Relaxed structures: AuSn with Co on 3 of 10 Au sites

The cell and atoms relaxed within their starting symmetry. The learned potential PET-MAD chose the sites of any additives.

The crystal (Au7Co3Sn10), relaxed in r2SCAN:
{"group": "P-1", "cell": {"a": 6.86, "b": 7.287, "c": 9.05, "alpha": 113.08, "beta": 93.22, "gamma": 90.39}, "sites": [["Au", "1f", 0.5, 0, 0.5], ["Au", "2i", 0.1013, 0.7944, 0.0951], ["Au", "2i", 0.1962, 0.0998, 0.6987], ["Au", "2i", 0.3044, 0.3854, 0.298], ["Co", "1g", 0, 0.5, 0.5], ["Co", "2i", 0.3974, 0.6998, 0.9014], ["Sn", "2i", 0.0703, 0.7906, 0.7845], ["Sn", "2i", 0.1476, 0.7619, 0.4037], ["Sn", "2i", 0.284, 0.4237, 0.9987], ["Sn", "2i", 0.3286, 0.412, 0.6163], ["Sn", "2i", 0.4606, 0.0099, 0.1714]]}
